Relaxed point defects in Li4C3 (C2/m)

Each is one defect in a periodic cell, named by the atoms that it adds and removes. Nearby atoms may have rearranged, and its site needn't be the most stable one. Unless it was free, the lattice is the bulk crystal's, which may come from another functional.

Li in place of one C atom (C35Li49, charge +1), loosely relaxed in r2SCAN:
84
Lattice="6.2051 -5.7013 -5.4791 -6.2051 -5.7013 5.4791 -6.9261 -5.7013 -5.4853" pbc="T T T"
Li 0.075 -9.25 -8.649
Li -4.441 -13.152 -7.528
Li -1.116 -11.35 -7.406
Li -4.439 -9.595 -7.402
C -3.268 -11.38 -6.666
C -3.219 -7.631 -6.739
C 3.317 -7.584 -6.666
C 0.099 -9.461 -6.59
Li -5.474 -15.169 -6.513
Li -2.252 -9.476 -6.296
Li -5.688 -11.385 -6.234
Li 0.955 -7.57 -6.2
Li -5.737 -7.636 -5.84
C -3.69 -7.61 -5.493
C -6.925 -13.284 -5.433
C -3.706 -11.392 -5.408
C -6.947 -9.465 -5.418
C 2.894 -7.561 -5.402
C -0.382 -9.495 -5.345
Li -4.986 -13.302 -4.665
Li 1.653 -9.498 -4.69
Li -5.017 -9.538 -4.56
Li -5.302 -5.611 -4.589
Li -1.818 -11.404 -4.545
Li -1.831 -7.617 -4.454
Li 1.432 -5.661 -4.462
C -7.313 -13.295 -4.159
C -7.378 -9.458 -4.153
C -4.185 -7.573 -4.247
C -0.896 -5.676 -4.227
C -4.114 -11.407 -4.141
C -0.877 -9.507 -4.107
C 2.466 -7.536 -4.139
Li -9.237 -13.683 -3.362
Li -6.173 -11.434 -3.354
Li -3.01 -5.594 -3.384
Li -2.931 -13.306 -3.315
Li -2.971 -9.559 -3.252
Li 0.375 -7.674 -3.323
Li 0.279 -3.776 -3.32
Li -6.151 -7.764 -3.17
Li 3.561 -5.582 -3.245
Li -10.278 -11.368 -2.164
Li -4.148 -11.518 -2.088
Li -4.01 -7.54 -2.12
Li -0.828 -5.721 -2.138
Li -7.349 -13.153 -1.996
Li -7.372 -9.654 -2.016
Li -0.919 -9.418 -2.045
Li -4.043 -3.753 -2.027
C -2.884 -5.639 -1.275
C -6.132 -11.399 -1.23
C -9.427 -9.496 -1.185
C 0.385 -7.602 -1.226
C 0.414 -3.731 -1.194
C -2.932 -9.34 -1.092
C -6.123 -7.599 -1.121
Li -8.434 -7.586 -0.961
Li -5.176 -9.529 -0.874
Li -5.183 -5.662 -0.913
C -0.177 -11.161 -0.847
Li -1.918 -7.491 -0.77
Li -1.898 -3.783 -0.848
Li -2.229 -11.308 -0.687
Li -8.628 -11.423 -0.533
C -6.614 -11.387 0.009
C -3.29 -5.705 -0.009
C -9.895 -9.488 0.073
C -6.573 -7.555 0.138
C -3.324 -9.435 0.187
Li -4.469 -7.626 0.428
Li -1.026 -9.613 0.515
Li -7.933 -9.416 0.831
Li -1.379 -1.804 0.886
Li -1.461 -5.688 1.062
C -3.728 -5.782 1.25
C -10.354 -9.478 1.319
C -3.833 -9.464 1.425
C -7.003 -7.535 1.4
Li -5.848 -5.589 1.942
Li -2.51 -3.578 2.202
Li -4.558 -7.499 2.727
Li -7.095 -7.459 3.459
C -5.331 -5.865 4.058

Li in place of one C atom (C35Li49, charge +3), relaxed in r2SCAN:
84
Lattice="6.2051 -5.7013 -5.4791 -6.2051 -5.7013 5.4791 -6.9261 -5.7013 -5.4853" pbc="T T T"
C -0.726 -11.404 -10.722
Li -4.429 -13.375 -7.591
Li -4.428 -9.432 -7.591
Li -1.218 -11.403 -7.421
C 0.039 -9.598 -6.852
C -3.253 -11.404 -6.762
C 3.338 -7.62 -6.79
C -3.318 -7.554 -6.73
Li -5.567 -11.404 -6.405
Li 0.956 -7.665 -6.383
Li -5.629 -15.141 -6.275
Li -2.336 -9.476 -6.332
Li -5.629 -7.666 -6.274
C -0.367 -9.547 -5.577
C -3.663 -11.404 -5.494
C 2.93 -7.593 -5.522
C -0.356 -5.702 -5.476
C -3.69 -7.585 -5.447
Li -4.701 -5.702 -5.088
Li 1.713 -5.702 -5.02
Li -4.985 -13.257 -4.733
Li -4.986 -9.55 -4.732
Li -1.763 -11.404 -4.624
Li -1.718 -7.616 -4.605
Li 1.503 -9.441 -4.467
C -7.385 -13.336 -4.266
C -7.385 -9.471 -4.266
C -0.778 -9.517 -4.305
C -4.071 -11.404 -4.228
C -4.11 -7.569 -4.179
C 2.557 -7.549 -4.239
C -0.828 -5.702 -4.233
Li -6.107 -14.925 -3.4
Li -2.954 -13.26 -3.418
Li -6.163 -11.404 -3.409
Li -2.954 -9.547 -3.418
Li -6.107 -7.882 -3.4
Li 0.471 -7.35 -3.422
Li -2.785 -5.703 -3.399
Li 0.471 -4.054 -3.423
Li 3.275 -5.702 -3.276
Li -4.994 -5.702 -2.634
Li -10.4 -11.403 -2.241
Li -4.119 -11.403 -2.16
Li -0.865 -9.151 -2.239
Li -7.374 -13.242 -2.136
Li -7.374 -9.565 -2.136
Li -3.945 -7.693 -2.068
Li -0.82 -5.702 -2.064
Li -3.945 -3.711 -2.068
C -6.165 -7.507 -1.373
C -6.132 -11.403 -1.265
C -9.523 -9.551 -1.251
C -2.866 -9.485 -1.311
C 0.412 -7.581 -1.304
C -2.992 -5.702 -1.325
C 0.412 -3.824 -1.304
Li -1.937 -11.404 -1.145
Li -5.25 -9.44 -0.904
Li -8.541 -7.629 -0.854
Li -8.443 -11.403 -0.804
Li -2.027 -7.547 -0.684
Li -2.028 -3.858 -0.684
Li -5.392 -5.702 -0.38
C -6.572 -7.558 -0.098
C -9.895 -9.521 0.032
C -3.275 -9.513 -0.043
C -0.022 -7.599 -0.044
C -3.346 -5.702 -0.043
C -0.022 -3.805 -0.044
Li -1.339 -9.57 0.69
Li -1.339 -1.834 0.69
Li -7.923 -9.49 0.874
Li -4.701 -7.664 1.011
Li -1.443 -5.702 0.997
C -3.648 -9.557 1.239
C -6.983 -7.589 1.174
C -3.737 -5.702 1.236
C -10.315 -9.537 1.299
Li -2.512 -7.732 2.081
Li -2.512 -3.673 2.081
Li -5.854 -5.703 2.202
Li -7.071 -7.955 3.24
C -5.91 -5.702 4.487

Li in place of one C atom (C35Li49, charge -2, atomic moments summing to 0.4 μB), loosely relaxed in r2SCAN:
84
Lattice="6.2051 -5.7013 -5.4791 -6.2051 -5.7013 5.4791 -6.9261 -5.7013 -5.4853" pbc="T T T"
Li -0.761 -11.396 -8.848
Li 0.178 -9.123 -8.712
Li -4.539 -9.483 -7.457
Li -4.483 -13.279 -7.447
C -3.561 -11.38 -6.651
Li -2.108 -9.772 -6.742
C 0.115 -9.373 -6.657
C -3.166 -7.727 -6.711
C 3.396 -7.623 -6.58
Li -5.692 -11.407 -6.395
Li 1.082 -7.564 -6.352
Li -5.883 -7.596 -5.783
Li -5.871 -15.293 -5.728
C -3.685 -7.681 -5.475
C -6.932 -13.296 -5.378
C -6.949 -9.526 -5.399
C -0.388 -9.446 -5.417
C -0.462 -5.696 -5.44
C -3.79 -11.384 -5.346
C 2.905 -7.608 -5.336
C -6.869 -5.724 -5.321
Li -4.845 -13.213 -4.755
Li -4.863 -5.696 -4.756
Li -4.916 -9.608 -4.652
Li 1.551 -9.494 -4.731
Li -1.764 -7.668 -4.699
Li -1.863 -11.389 -4.51
Li 1.411 -5.719 -4.54
C -4.105 -7.676 -4.206
C -0.944 -5.691 -4.199
C -7.385 -13.267 -4.122
C -7.334 -9.494 -4.119
C -0.798 -9.501 -4.147
C 2.38 -7.607 -4.105
C -4.022 -11.4 -4.024
Li -9.298 -13.69 -3.315
Li -6.117 -11.444 -3.292
Li -9.206 -9.035 -3.292
Li 0.335 -7.647 -3.297
Li -2.941 -5.723 -3.335
Li 0.319 -3.764 -3.324
Li -2.893 -13.284 -3.234
Li -2.86 -9.489 -3.243
Li -6.025 -7.946 -3.207
Li 3.389 -5.689 -3.221
Li -0.746 -9.487 -2.059
Li -0.874 -5.665 -2.099
Li -4.058 -3.892 -2.082
Li -7.323 -13.216 -1.966
Li -3.974 -11.375 -1.987
Li -7.295 -9.584 -1.975
Li -4.03 -7.535 -2.02
C -9.325 -9.329 -1.264
C -6.107 -11.4 -1.174
C -6.056 -7.713 -1.165
C 0.387 -7.668 -1.166
Li -8.284 -7.302 -1.249
C -2.929 -5.695 -1.178
C 0.321 -3.795 -1.2
C -2.782 -9.468 -1.104
Li -8.719 -11.373 -0.893
Li -1.79 -11.415 -0.924
Li -5.447 -5.694 -0.937
Li -5.145 -9.536 -0.783
Li -1.937 -3.834 -0.752
Li -1.901 -7.547 -0.743
C -9.886 -9.427 -0.042
C -3.289 -9.499 0.132
C -6.589 -7.642 0.061
C -3.398 -5.699 0.079
Li -1.244 -9.619 0.692
Li -1.253 -1.77 0.698
Li -8.008 -9.416 0.786
Li -4.678 -7.598 0.817
C -10.303 -9.428 1.232
C -3.848 -9.519 1.348
C -7.033 -7.589 1.315
C -3.847 -5.696 1.341
Li -1.57 -5.669 1.278
Li -6.002 -5.711 2.128
Li -4.039 -6.67 3.245
Li -4.074 -4.443 3.156
Li -6.954 -7.616 3.405
C -5.784 -5.72 4.285

Li in place of one C atom (C35Li49, atomic moments summing to 0.4 μB), loosely relaxed in r2SCAN:
84
Lattice="6.2051 -5.7013 -5.4791 -6.2051 -5.7013 5.4791 -6.9261 -5.7013 -5.4853" pbc="T T T"
Li -0.648 -11.419 -8.666
Li -4.418 -13.216 -7.452
Li -4.52 -9.47 -7.498
Li -2.129 -9.763 -6.751
C -3.538 -11.387 -6.675
C 0.07 -9.44 -6.702
C -3.25 -7.615 -6.676
C 3.35 -7.657 -6.54
Li -5.661 -11.422 -6.409
Li 1.048 -7.572 -6.368
Li -5.703 -7.568 -6.107
Li -5.799 -15.317 -5.774
C -6.909 -13.358 -5.416
C -3.751 -11.398 -5.365
C -6.943 -9.541 -5.393
C -0.381 -9.494 -5.432
C -3.656 -7.661 -5.406
C -0.411 -5.716 -5.429
C 2.875 -7.643 -5.289
C -6.75 -5.759 -5.272
Li 1.606 -9.491 -4.931
Li -4.802 -13.23 -4.833
Li -4.861 -9.602 -4.78
Li -1.712 -7.726 -4.702
Li -4.767 -5.755 -4.662
Li 1.483 -5.735 -4.552
Li -1.835 -11.406 -4.451
C -7.406 -13.299 -4.177
C -0.889 -5.721 -4.182
C -7.366 -9.562 -4.129
C -0.703 -9.542 -4.141
C -4.028 -7.697 -4.124
C 2.342 -7.668 -4.061
C -4.006 -11.411 -4.05
Li -6.023 -14.751 -3.251
Li -6.116 -11.412 -3.325
Li -2.924 -9.485 -3.253
Li -6.013 -8.058 -3.272
Li 0.271 -7.526 -3.331
Li -2.834 -5.852 -3.282
Li 0.354 -3.785 -3.312
Li -2.95 -13.284 -3.203
Li 3.43 -5.681 -3.238
Li 1.516 -9.418 -2.631
Li -10.542 -11.551 -2.113
Li -0.838 -5.62 -2.065
Li -4.025 -3.965 -2.059
Li -7.389 -13.191 -2.018
Li -4.007 -11.332 -1.996
Li -7.358 -9.607 -2.005
Li -0.871 -9.56 -2.043
Li -4.036 -7.582 -1.959
C -9.565 -9.528 -1.271
C -6.146 -11.408 -1.196
C -6.164 -7.697 -1.242
C 0.456 -7.736 -1.192
Li -8.316 -7.323 -1.245
C -2.843 -5.728 -1.18
C 0.354 -3.798 -1.188
C -2.83 -9.48 -1.121
Li -1.897 -11.433 -0.79
Li -1.881 -7.601 -0.785
Li -1.915 -3.831 -0.769
Li -8.565 -11.39 -0.685
Li -5.225 -9.516 -0.725
Li -5.539 -5.743 -0.708
C -9.904 -9.49 0.019
C -6.609 -7.654 0.028
C -3.313 -9.513 0.12
C -3.36 -5.686 0.054
Li -1.22 -1.866 0.724
Li -1.293 -9.587 0.761
Li -8 -9.439 0.939
Li -4.71 -7.587 0.966
Li -1.457 -5.725 0.983
C -10.266 -9.458 1.305
C -6.982 -7.599 1.306
C -3.8 -5.635 1.314
C -3.833 -9.527 1.351
Li -2.526 -7.791 2.147
Li -2.453 -3.689 2.116
Li -5.943 -5.771 2.194
Li -7.011 -7.617 3.414
C -5.963 -5.697 4.331

Li in place of one C atom (C35Li49, charge +2, atomic moments summing to 0.3 μB), relaxed in r2SCAN:
84
Lattice="6.2051 -5.7013 -5.4791 -6.2051 -5.7013 5.4791 -6.9261 -5.7013 -5.4853" pbc="T T T"
Li 0.108 -9.2 -8.668
Li -4.437 -13.228 -7.513
Li -4.401 -9.557 -7.426
Li -1.113 -11.341 -7.349
C -3.242 -11.377 -6.669
C -3.295 -7.591 -6.749
C 3.293 -7.595 -6.699
C 0.075 -9.473 -6.622
Li -5.527 -15.162 -6.39
Li -5.662 -11.373 -6.258
Li -2.276 -9.445 -6.275
Li 0.936 -7.585 -6.227
Li -5.714 -7.634 -5.852
C -6.935 -9.439 -5.455
C -3.701 -7.59 -5.482
C -6.929 -13.291 -5.437
C -3.693 -11.39 -5.417
C -0.381 -9.495 -5.368
C 2.898 -7.562 -5.428
Li -4.977 -13.282 -4.687
Li 1.641 -9.487 -4.663
Li -5.011 -9.543 -4.573
Li 1.465 -5.661 -4.574
Li -1.809 -11.406 -4.546
Li -5.16 -5.623 -4.548
Li -1.822 -7.606 -4.427
C -7.334 -13.303 -4.167
C -4.116 -11.406 -4.157
C -7.368 -9.437 -4.189
C -4.165 -7.576 -4.224
C -0.869 -5.676 -4.219
C -0.854 -9.502 -4.121
C 2.517 -7.517 -4.149
Li -9.307 -13.538 -3.381
Li -6.183 -11.44 -3.367
Li -2.95 -5.58 -3.357
Li 0.314 -3.83 -3.352
Li -2.94 -13.314 -3.339
Li -2.969 -9.555 -3.275
Li 0.387 -7.621 -3.328
Li -6.123 -7.8 -3.178
Li 3.472 -5.641 -3.216
Li -10.359 -11.328 -2.16
Li -4.174 -11.54 -2.12
Li -0.874 -9.411 -2.051
Li -3.984 -7.526 -2.12
Li -0.81 -5.704 -2.117
Li -7.375 -13.16 -2.015
Li -7.385 -9.652 -2.039
Li -4.029 -3.752 -2.03
C -2.88 -5.649 -1.255
C -6.151 -11.4 -1.241
C -9.459 -9.496 -1.203
C 0.394 -7.593 -1.224
C 0.424 -3.71 -1.232
C -2.928 -9.362 -1.148
C -6.127 -7.589 -1.146
Li -5.175 -9.524 -0.956
Li -8.443 -7.594 -0.939
Li -5.167 -5.658 -0.912
Li -1.908 -7.502 -0.788
Li -1.92 -3.794 -0.815
Li -2.274 -11.326 -0.748
Li -8.616 -11.415 -0.577
C -0.189 -11.202 -0.565
C -6.615 -11.388 0.006
C -3.293 -5.711 0.009
C -9.888 -9.48 0.065
C -3.312 -9.444 0.131
C -6.56 -7.56 0.118
Li -4.469 -7.634 0.427
Li -1.163 -9.582 0.618
Li -7.917 -9.425 0.841
Li -1.358 -1.79 0.826
Li -1.446 -5.676 1.025
C -10.331 -9.468 1.32
C -3.734 -5.783 1.267
C -3.744 -9.49 1.395
C -6.969 -7.549 1.387
Li -5.84 -5.602 1.905
Li -2.498 -3.582 2.175
Li -4.653 -7.507 2.739
Li -7.1 -7.555 3.445
C -5.501 -5.841 4.087
